Relaxed structures from a DFT study of one In atom on free-standing monolayer 1H-WSe2 with a vacancy of one W and three of its Se neighbours (cut from the upper face)

They can include metastable forms and reference structures, such as a clean host or a free molecule. Learned potentials proposed many of the starting structures, and made any amorphous part.

A slab (InSe51W26, net moment 1 μB), relaxed in r2SCAN+rVV10:
78
Lattice="14.8463 8.5715 0 -14.8463 8.5715 0 0 0 17" pbc="T T F"
Se -1.665 4.84 6.311
Se 1.68 4.811 6.338
Se 9.848 7.591 6.312
Se -3.236 1.871 6.35
Se 0.044 1.861 6.383
Se -4.948 4.723 6.436
Se 4.932 4.729 6.407
Se -9.937 7.574 6.429
Se -6.611 7.586 6.445
Se -3.317 7.624 6.42
Se 3.311 7.637 6.422
Se 6.584 7.615 6.42
Se 0.006 7.668 6.396
Se -11.595 10.364 6.413
Se -8.277 10.44 6.425
Se -4.967 10.453 6.418
Se -1.645 10.494 6.421
Se 1.659 10.504 6.431
Se 4.962 10.492 6.447
Se 8.273 10.474 6.441
Se -6.624 13.302 6.405
Se -3.296 13.292 6.359
Se 0.059 13.386 6.407
Se 3.295 13.378 6.447
Se 6.59 13.326 6.478
Se -1.343 16.298 6.824
W -1.514 2.954 7.889
W 11.506 8.423 7.924
W 1.571 2.934 7.95
W 0.001 5.723 8.02
W -1.705 14.237 8.008
W -4.938 14.28 8.035
W -6.58 5.689 8.121
W -3.281 5.699 8.071
W 3.291 5.709 8.07
W 6.579 5.699 8.072
W -11.55 8.491 8.128
W -8.273 8.541 8.099
W 8.268 8.54 8.076
W -4.96 8.56 8.097
W -1.655 8.581 8.073
W 1.655 8.587 8.082
W 4.953 8.574 8.099
W -9.942 11.4 8.07
W -6.618 11.402 8.08
W -3.319 11.425 8.082
W 3.305 11.446 8.105
W 6.621 11.41 8.122
W 9.981 11.373 8.069
W -0.002 11.457 8.087
W 1.651 14.301 8.127
W 4.922 14.295 8.135
Se -13.666 7.905 9.101
Se -3.001 1.74 9.601
Se 3.141 1.905 9.692
Se -4.893 4.698 9.749
Se -1.591 4.727 9.697
Se 4.93 4.734 9.736
Se 1.595 4.755 9.708
Se -3.291 7.603 9.744
Se -0.003 7.612 9.72
Se 3.294 7.61 9.748
Se 6.612 7.601 9.746
Se 9.959 7.585 9.717
Se 8.325 10.44 9.749
Se -8.288 10.469 9.744
Se -1.654 10.485 9.743
Se -6.594 13.329 9.715
Se -3.317 13.362 9.732
Se -0.073 13.416 9.748
Se -9.935 7.641 9.804
Se -6.601 7.605 9.772
Se -4.963 10.472 9.755
Se 1.637 10.49 9.753
Se 4.955 10.472 9.777
Se 6.604 13.319 9.785
Se 3.239 13.351 9.792
In 0.034 2.057 10.689

A slab (InSe51W26, net moment 1 μB), relaxed in r2SCAN+rVV10:
78
Lattice="14.8463 8.5715 0 -14.8463 8.5715 0 0 0 17" pbc="T T F"
Se -1.654 4.796 5.844
Se 9.834 7.608 5.821
Se 11.571 10.458 5.832
Se -3.327 13.275 5.841
Se 4.932 4.747 5.936
Se 1.684 4.765 5.88
Se -3.304 7.63 5.939
Se 0.01 7.642 5.933
Se 3.304 7.641 5.94
Se 6.58 7.631 5.928
Se -11.552 10.392 5.924
Se -8.266 10.455 5.947
Se -4.957 10.455 5.941
Se -1.628 10.503 5.936
Se 1.656 10.512 5.949
Se -6.637 13.307 5.905
Se -4.943 4.749 5.956
Se -8.25 4.775 5.997
Se -9.943 7.592 5.968
Se -6.61 7.604 5.968
Se 4.955 10.503 5.97
Se 8.264 10.499 5.952
Se 0.087 13.436 5.966
Se 3.316 13.394 5.961
Se -1.509 16.206 6.015
Se 0.073 1.59 6.338
W -1.602 2.906 7.438
W 11.524 8.472 7.402
W 1.681 2.911 7.529
W 9.895 5.711 7.526
W -1.791 14.316 7.457
W -4.871 2.817 7.583
W 4.927 2.844 7.605
W -6.575 5.707 7.641
W -3.269 5.71 7.594
W 0.008 5.689 7.558
W 3.288 5.727 7.6
W 6.587 5.716 7.583
W -11.561 8.563 7.641
W -8.265 8.561 7.626
W -4.949 8.565 7.619
W -1.651 8.588 7.595
W 1.659 8.592 7.607
W 4.951 8.578 7.615
W 8.264 8.56 7.58
W -6.607 11.42 7.596
W -3.303 11.441 7.592
W 6.619 11.429 7.639
W 0.007 11.463 7.604
W 3.293 11.455 7.625
W -9.912 5.734 7.663
W 1.74 14.347 7.664
Se -13.652 7.894 8.756
Se 11.798 10.297 9.143
Se -1.603 4.691 9.217
Se 8.259 4.778 9.227
Se -0.001 7.599 9.237
Se 9.977 7.599 9.191
Se -3.324 13.399 9.227
Se -0.111 13.476 9.205
Se 3.209 1.922 9.274
Se -4.886 4.714 9.267
Se 1.617 4.747 9.25
Se -8.224 4.761 9.309
Se 4.943 4.763 9.258
Se -6.594 7.62 9.296
Se -3.28 7.609 9.269
Se 3.296 7.623 9.275
Se 6.622 7.616 9.259
Se -9.945 7.667 9.316
Se -8.261 10.487 9.271
Se -4.946 10.489 9.267
Se -1.647 10.499 9.261
Se 1.63 10.496 9.28
Se 4.955 10.476 9.289
Se 8.321 10.453 9.261
Se 3.291 13.341 9.335
In 1.567 14.983 11.179

A slab (InSe51W26, net moment 1 μB), relaxed in r2SCAN+rVV10:
78
Lattice="14.8463 8.5715 0 -14.8463 8.5715 0 0 0 17" pbc="T T F"
Se -1.651 4.84 6.314
Se 9.822 7.616 6.312
Se -3.328 13.304 6.338
Se -3.241 1.889 6.35
Se -4.935 4.763 6.442
Se 1.687 4.801 6.36
Se 4.934 4.77 6.422
Se 8.208 4.754 6.396
Se -9.939 7.622 6.447
Se -6.606 7.622 6.448
Se -3.304 7.655 6.421
Se 0.013 7.678 6.407
Se 3.31 7.668 6.419
Se 6.584 7.654 6.421
Se -11.564 10.419 6.409
Se -8.268 10.476 6.432
Se -4.959 10.478 6.423
Se -1.63 10.529 6.408
Se 1.665 10.541 6.425
Se 4.97 10.526 6.446
Se 8.281 10.516 6.437
Se 3.318 13.412 6.43
Se 0.074 13.454 6.414
Se -1.59 16.197 6.385
Se -8.247 4.795 6.479
Se 0.06 1.606 6.826
W -1.544 2.986 7.926
W 11.531 8.43 7.89
W -1.757 14.337 7.949
W 1.663 2.952 8.01
W 0.01 5.729 8.036
W 9.89 5.731 8.02
W -4.86 2.835 8.07
W 4.922 2.866 8.088
W -6.571 5.726 8.123
W -3.263 5.734 8.077
W 6.587 5.736 8.074
W -9.92 5.755 8.137
W 3.291 5.755 8.083
W -11.559 8.582 8.128
W -8.261 8.58 8.106
W -4.95 8.588 8.1
W -1.647 8.618 8.072
W 1.662 8.624 8.08
W 4.952 8.609 8.098
W 8.27 8.585 8.071
W -6.609 11.438 8.083
W 6.629 11.448 8.122
W -3.299 11.46 8.071
W 0.002 11.503 8.07
W 3.312 11.487 8.099
W 1.719 14.35 8.13
Se -13.678 7.904 9.104
Se -3.011 1.752 9.603
Se 3.19 1.948 9.749
Se -1.59 4.746 9.717
Se 1.615 4.785 9.734
Se 4.939 4.783 9.744
Se 8.252 4.79 9.72
Se -3.277 7.638 9.747
Se 0.005 7.638 9.716
Se 6.616 7.641 9.744
Se 9.957 7.607 9.696
Se -4.944 10.507 9.749
Se -1.635 10.528 9.737
Se 1.635 10.536 9.744
Se 8.33 10.481 9.75
Se -3.321 13.407 9.708
Se -0.08 13.493 9.692
Se -4.88 4.735 9.75
Se -8.233 4.785 9.786
Se -6.592 7.638 9.779
Se -9.943 7.683 9.794
Se 3.295 7.655 9.755
Se -8.267 10.502 9.754
Se 4.959 10.507 9.772
Se 3.262 13.376 9.805
In -1.762 16.105 10.688

A slab (InSe51W26, net moment 1 μB), relaxed in r2SCAN+rVV10:
78
Lattice="14.8463 8.5715 0 -14.8463 8.5715 0 0 0 17" pbc="T T F"
In -13.125 7.585 6.283
Se -3.291 1.9 7.231
Se -1.668 4.805 7.244
Se 9.856 7.613 7.247
Se 4.926 4.739 7.343
Se 8.221 4.746 7.33
Se 1.678 4.799 7.264
Se -3.314 7.632 7.338
Se 3.303 7.641 7.346
Se 6.58 7.624 7.339
Se -0.001 7.654 7.326
Se -8.277 10.459 7.349
Se -4.966 10.463 7.347
Se -1.643 10.507 7.345
Se 1.649 10.509 7.349
Se -3.309 13.295 7.271
Se -4.956 4.747 7.359
Se -8.253 4.763 7.392
Se -9.937 7.581 7.366
Se -6.614 7.604 7.371
Se -11.595 10.367 7.355
Se 4.954 10.496 7.37
Se 8.256 10.487 7.359
Se 0.068 13.422 7.35
Se 3.311 13.386 7.368
Se 0.068 1.688 7.58
Se -1.4 16.253 7.634
W -1.616 2.906 8.831
W 11.523 8.522 8.837
W 1.611 2.954 8.904
W 0.001 5.703 8.95
W -1.736 14.261 8.917
W -4.882 2.817 8.989
W -6.589 5.703 9.041
W -3.281 5.712 8.992
W 3.277 5.721 9.002
W 6.578 5.713 8.996
W -8.274 8.565 9.025
W -4.955 8.568 9.021
W -1.66 8.588 8.995
W 1.649 8.594 9.004
W 4.949 8.578 9.021
W 8.259 8.555 8.994
W -9.936 11.403 9.007
W -6.619 11.416 9.005
W -3.318 11.442 9.005
W 6.612 11.425 9.041
W 0.002 11.472 9.008
W 3.291 11.453 9.025
W -4.935 14.292 8.955
W -9.914 5.724 9.057
W -11.59 8.477 9.067
W 1.695 14.364 9.063
Se -13.556 7.829 10.346
Se -3.052 1.768 10.566
Se 3.149 1.913 10.637
Se -1.606 4.696 10.608
Se 8.255 4.777 10.639
Se -0.01 7.605 10.638
Se 9.977 7.617 10.612
Se -0.075 13.448 10.65
Se -4.898 4.718 10.669
Se 4.926 4.749 10.662
Se -8.237 4.754 10.712
Se 1.594 4.755 10.654
Se -9.932 7.646 10.717
Se -6.603 7.619 10.694
Se -3.288 7.609 10.67
Se 3.286 7.622 10.675
Se 6.612 7.613 10.671
Se -8.283 10.482 10.678
Se -4.96 10.484 10.677
Se -1.651 10.498 10.663
Se 1.627 10.5 10.677
Se 4.945 10.479 10.695
Se 8.311 10.453 10.669
Se -3.319 13.381 10.658
Se 3.254 13.352 10.714

A slab (InSe51W26, net moment 1 μB), relaxed in r2SCAN+rVV10:
78
Lattice="14.8463 8.5715 0 -14.8463 8.5715 0 0 0 17" pbc="T T F"
In -1.321 2.76 5.72
Se 1.704 4.8 7.813
Se -1.654 4.884 7.769
Se 9.826 7.579 7.787
Se 11.597 10.424 7.814
Se -3.306 13.279 7.849
Se -4.959 4.74 7.908
Se 4.948 4.742 7.904
Se -9.939 7.599 7.927
Se -6.611 7.598 7.936
Se -3.318 7.635 7.91
Se 3.319 7.645 7.909
Se 6.585 7.622 7.912
Se 0.021 7.678 7.882
Se -11.554 10.405 7.882
Se -8.259 10.448 7.92
Se -4.963 10.454 7.917
Se -1.641 10.495 7.912
Se 1.667 10.509 7.92
Se 4.963 10.498 7.935
Se 8.264 10.481 7.919
Se -6.624 13.3 7.9
Se 0.056 13.377 7.887
Se 3.295 13.384 7.931
Se 0.088 1.736 7.979
Se -8.262 4.769 7.965
Se -1.417 16.241 8.199
W -1.505 2.977 9.342
W 1.63 2.942 9.447
W 11.496 8.399 9.388
W -4.87 2.817 9.535
W -3.28 5.694 9.548
W 0.019 5.718 9.491
W -1.71 14.231 9.486
W -4.942 14.282 9.524
W -9.931 5.738 9.619
W -6.579 5.699 9.604
W 3.293 5.722 9.556
W 6.589 5.708 9.566
W -11.563 8.554 9.602
W -8.265 8.552 9.594
W -4.958 8.561 9.592
W -1.647 8.579 9.559
W 1.665 8.593 9.571
W 4.956 8.582 9.59
W 8.274 8.551 9.559
W -9.921 11.408 9.565
W -6.61 11.406 9.581
W -3.315 11.424 9.576
W 6.622 11.419 9.606
W 0.005 11.459 9.574
W 3.31 11.454 9.593
W 1.644 14.305 9.604
Se -13.7 7.922 10.509
Se -2.971 1.748 11.033
Se 3.155 1.933 11.194
Se -4.883 4.696 11.227
Se -1.573 4.697 11.162
Se 1.597 4.747 11.191
Se 4.934 4.749 11.227
Se -3.281 7.59 11.229
Se 0.006 7.601 11.199
Se 3.297 7.614 11.24
Se 6.621 7.615 11.236
Se 9.97 7.595 11.203
Se -8.277 10.472 11.246
Se -1.644 10.482 11.233
Se 1.643 10.496 11.243
Se 8.337 10.454 11.227
Se -6.589 13.337 11.214
Se -3.315 13.367 11.22
Se -0.074 13.425 11.23
Se -8.244 4.76 11.268
Se -6.599 7.604 11.267
Se -9.956 7.662 11.28
Se -4.954 10.471 11.253
Se 4.96 10.482 11.266
Se 3.234 13.366 11.276

A slab (InSe51W26, net moment 1 μB), relaxed in r2SCAN+rVV10:
78
Lattice="14.8463 8.5715 0 -14.8463 8.5715 0 0 0 17" pbc="T T F"
In 13.473 9.361 5.713
Se 1.69 4.812 7.833
Se -1.662 4.857 7.782
Se 9.809 7.582 7.782
Se -3.322 13.273 7.834
Se -3.229 1.864 7.854
Se -4.951 4.741 7.928
Se 4.935 4.744 7.912
Se -9.942 7.596 7.934
Se -6.612 7.596 7.943
Se -3.316 7.632 7.918
Se 3.312 7.648 7.917
Se 6.579 7.627 7.918
Se 0.011 7.672 7.894
Se -11.561 10.402 7.89
Se -8.267 10.446 7.923
Se -4.968 10.45 7.918
Se -1.641 10.497 7.912
Se 1.667 10.508 7.923
Se 4.962 10.5 7.943
Se 8.265 10.488 7.928
Se -6.639 13.297 7.895
Se 0.058 13.382 7.89
Se 3.297 13.383 7.934
Se -8.26 4.769 7.975
Se 0.062 1.735 8.107
Se -1.469 16.223 8.111
W -1.515 3.009 9.387
W 11.482 8.379 9.387
W 1.649 2.958 9.47
W 0.001 5.721 9.512
W 9.893 5.71 9.513
W -1.737 14.235 9.47
W -4.878 2.816 9.555
W -9.934 5.735 9.628
W -6.579 5.7 9.615
W -3.271 5.701 9.564
W 3.287 5.729 9.57
W 6.583 5.709 9.567
W -11.565 8.549 9.611
W -8.268 8.551 9.599
W -4.96 8.563 9.597
W -1.653 8.587 9.567
W 1.66 8.597 9.579
W 4.951 8.586 9.597
W 8.274 8.553 9.565
W -9.925 11.407 9.572
W -6.616 11.406 9.579
W -3.318 11.432 9.57
W 6.62 11.419 9.615
W 0.005 11.463 9.572
W 3.307 11.455 9.599
W 1.66 14.312 9.612
Se -13.712 7.917 10.51
Se -2.988 1.725 11.05
Se 3.163 1.931 11.211
Se -4.886 4.702 11.24
Se -1.584 4.72 11.206
Se 1.599 4.762 11.212
Se 4.933 4.75 11.232
Se 8.253 4.765 11.211
Se -3.286 7.604 11.239
Se 0 7.613 11.21
Se 6.618 7.615 11.239
Se 9.966 7.584 11.206
Se -8.278 10.474 11.248
Se -1.647 10.496 11.232
Se 1.637 10.503 11.248
Se 8.331 10.452 11.24
Se -3.325 13.377 11.213
Se -0.09 13.437 11.212
Se -8.246 4.761 11.277
Se -6.601 7.609 11.274
Se 3.294 7.623 11.251
Se -9.957 7.661 11.287
Se -4.955 10.479 11.251
Se 4.956 10.484 11.274
Se 3.234 13.364 11.287

A slab (InSe51W26, net moment 1 μB), relaxed in r2SCAN+rVV10:
78
Lattice="14.8463 8.5715 0 -14.8463 8.5715 0 0 0 17" pbc="T T F"
Se -1.614 16.161 6.735
Se -3.29 1.905 6.83
Se -1.647 4.729 6.81
Se 1.672 4.78 6.805
Se 9.881 7.625 6.783
Se -3.293 13.319 6.808
Se 0.099 1.75 6.874
Se 4.929 4.746 6.86
Se -8.26 4.77 6.912
Se -4.952 4.76 6.873
Se 8.231 4.753 6.853
Se -9.945 7.583 6.877
Se -6.61 7.616 6.885
Se -3.298 7.613 6.868
Se 0 7.635 6.856
Se 3.299 7.629 6.874
Se 6.589 7.626 6.865
Se -11.577 10.358 6.889
Se -8.269 10.467 6.872
Se -4.947 10.473 6.868
Se -1.639 10.508 6.865
Se 1.644 10.509 6.878
Se 4.941 10.498 6.886
Se 8.246 10.486 6.872
Se 0.074 13.438 6.879
Se 3.296 13.407 6.887
W -1.573 2.837 8.447
W 1.571 2.919 8.424
W 11.538 8.513 8.419
W -1.714 14.348 8.43
W -4.937 2.852 8.525
W 4.923 2.854 8.529
W -3.271 5.687 8.523
W -0.001 5.686 8.491
W 3.28 5.703 8.531
W 6.583 5.713 8.52
W 9.915 5.735 8.482
W -8.274 8.563 8.542
W -4.943 8.572 8.537
W -1.651 8.586 8.522
W 1.647 8.586 8.531
W 4.947 8.578 8.539
W 8.27 8.561 8.519
W -6.605 11.422 8.527
W -3.296 11.456 8.527
W -0.008 11.475 8.533
W 3.291 11.464 8.547
W -9.916 5.731 8.583
W -6.587 5.714 8.554
W -11.517 8.483 8.608
W 6.602 11.423 8.554
W 1.714 14.331 8.604
In 14.209 8.738 9.173
Se 3.167 1.928 10.144
Se -13.302 7.72 10.148
Se 11.627 10.419 10.137
Se -4.917 4.746 10.201
Se -1.595 4.677 10.168
Se 1.592 4.726 10.178
Se -8.235 4.757 10.224
Se 4.936 4.755 10.195
Se 8.262 4.777 10.165
Se -6.594 7.629 10.206
Se -3.281 7.602 10.188
Se -0.008 7.6 10.17
Se 3.288 7.615 10.195
Se 6.613 7.616 10.189
Se 9.969 7.612 10.163
Se -8.272 10.488 10.193
Se -4.943 10.491 10.194
Se -1.648 10.499 10.192
Se 1.625 10.501 10.196
Se 4.94 10.478 10.21
Se 8.275 10.458 10.198
Se -3.289 13.415 10.164
Se -0.076 13.451 10.161
Se -9.887 7.639 10.265
Se 3.272 13.336 10.259

A slab (InSe51W26, net moment 1 μB), relaxed in r2SCAN+rVV10:
78
Lattice="14.8463 8.5715 0 -14.8463 8.5715 0 0 0 17" pbc="T T F"
Se -3.325 1.921 6.746
Se -1.676 4.8 6.792
Se 1.7 4.822 6.81
Se 9.851 7.623 6.792
Se -11.503 10.479 6.82
Se -3.327 13.259 6.81
Se 0.017 13.292 6.815
Se 0.062 1.871 6.877
Se -8.261 4.769 6.937
Se -4.964 4.753 6.905
Se 4.962 4.77 6.893
Se -9.905 7.62 6.894
Se -6.605 7.607 6.922
Se -3.316 7.617 6.899
Se 0.002 7.643 6.88
Se 3.313 7.644 6.905
Se 6.591 7.634 6.899
Se -8.248 10.47 6.909
Se -4.965 10.45 6.905
Se -1.652 10.46 6.893
Se 1.655 10.479 6.908
Se 4.955 10.488 6.921
Se 8.248 10.493 6.905
Se -6.617 13.32 6.882
Se 3.294 13.342 6.894
Se -1.584 16.157 6.9
In -13.721 7.931 6.973
W -1.626 2.865 8.354
W 1.658 2.922 8.401
W 11.547 8.551 8.356
W -1.699 14.237 8.404
W -4.893 2.825 8.532
W -3.283 5.695 8.544
W 0.004 5.694 8.495
W 8.271 8.566 8.545
W -11.498 8.653 8.547
W 1.597 14.208 8.54
W -4.928 14.294 8.497
W 4.934 2.868 8.553
W -9.94 5.74 8.577
W -6.593 5.708 8.589
W 3.3 5.725 8.553
W 6.602 5.727 8.557
W -8.258 8.566 8.58
W -4.953 8.559 8.583
W -1.658 8.561 8.557
W 1.65 8.575 8.565
W 4.956 8.581 8.583
W -6.602 11.426 8.566
W -3.31 11.421 8.553
W -0.018 11.438 8.551
W 3.298 11.442 8.578
W 6.606 11.427 8.589
Se -13.498 7.799 9.843
Se -3.065 1.772 10.095
Se -1.595 4.654 10.136
Se 10.015 7.627 10.138
Se 3.171 1.961 10.196
Se -4.909 4.715 10.221
Se 1.607 4.723 10.165
Se -8.268 4.773 10.241
Se 4.949 4.769 10.221
Se 8.279 4.787 10.199
Se -3.288 7.585 10.23
Se -0.006 7.58 10.199
Se 3.294 7.615 10.236
Se 6.631 7.627 10.23
Se -8.27 10.486 10.232
Se -4.948 10.481 10.237
Se -1.655 10.472 10.22
Se 1.629 10.491 10.23
Se 8.308 10.465 10.221
Se -3.288 13.386 10.166
Se -0.109 13.415 10.197
Se 3.247 13.363 10.246
Se -9.943 7.647 10.251
Se -6.603 7.614 10.254
Se 4.949 10.484 10.254

A slab (InSe51W26, net moment 1 μB), relaxed in r2SCAN+rVV10:
78
Lattice="14.8463 8.5715 0 -14.8463 8.5715 0 0 0 17" pbc="T T F"
Se 13.145 7.589 6.692
Se 0.001 1.848 6.789
Se 9.823 7.602 6.847
Se -13.249 7.65 6.792
Se -3.357 13.276 6.843
Se 3.292 1.901 6.903
Se -1.662 4.811 6.868
Se 1.665 4.78 6.888
Se -9.877 7.625 6.888
Se 11.575 10.451 6.873
Se 3.339 13.298 6.864
Se -0.009 13.371 6.867
Se -8.215 4.747 6.967
Se -4.931 4.745 6.97
Se 4.93 4.748 6.975
Se 8.196 4.733 6.953
Se -6.594 7.612 6.99
Se -3.301 7.628 6.988
Se 3.295 7.628 6.99
Se 6.577 7.617 6.983
Se 0.002 7.656 6.967
Se -8.27 10.468 6.975
Se -4.963 10.459 6.983
Se -1.64 10.495 6.965
Se 1.643 10.501 6.968
Se 4.956 10.471 6.988
Se 8.269 10.476 6.967
W -1.508 2.89 8.42
W 11.563 8.41 8.406
W -1.785 14.378 8.399
W 1.752 14.389 8.414
W 1.552 2.862 8.473
W -11.594 8.486 8.474
W -4.886 2.821 8.6
W 4.908 2.835 8.622
W -9.916 5.727 8.577
W -6.576 5.7 8.644
W -3.268 5.688 8.625
W 0.001 5.693 8.578
W 3.269 5.692 8.631
W 6.576 5.705 8.639
W 9.899 5.716 8.551
W -8.283 8.558 8.631
W -1.649 8.595 8.64
W 1.647 8.599 8.643
W 8.278 8.558 8.615
W -6.618 11.415 8.639
W 6.618 11.419 8.641
W -3.297 11.462 8.613
W 0 11.504 8.597
W 3.29 11.47 8.623
W -4.951 8.567 8.658
W 4.944 8.573 8.659
In 0.118 0.083 9.26
Se 11.799 10.308 10.109
Se -0.02 13.646 10.102
Se 3.11 1.797 10.186
Se -1.58 4.653 10.234
Se 1.583 4.665 10.247
Se -10.017 7.611 10.247
Se 10.013 7.596 10.222
Se -3.262 13.445 10.219
Se 3.239 13.449 10.233
Se -4.899 4.709 10.291
Se 4.912 4.731 10.301
Se -8.268 4.773 10.279
Se 8.268 4.774 10.271
Se -6.621 7.609 10.308
Se -3.281 7.599 10.304
Se -0.001 7.598 10.279
Se 3.279 7.606 10.308
Se 6.623 7.617 10.302
Se -8.294 10.461 10.3
Se -4.938 10.499 10.301
Se -1.63 10.546 10.284
Se 1.626 10.548 10.289
Se 4.939 10.503 10.303
Se 8.315 10.46 10.285
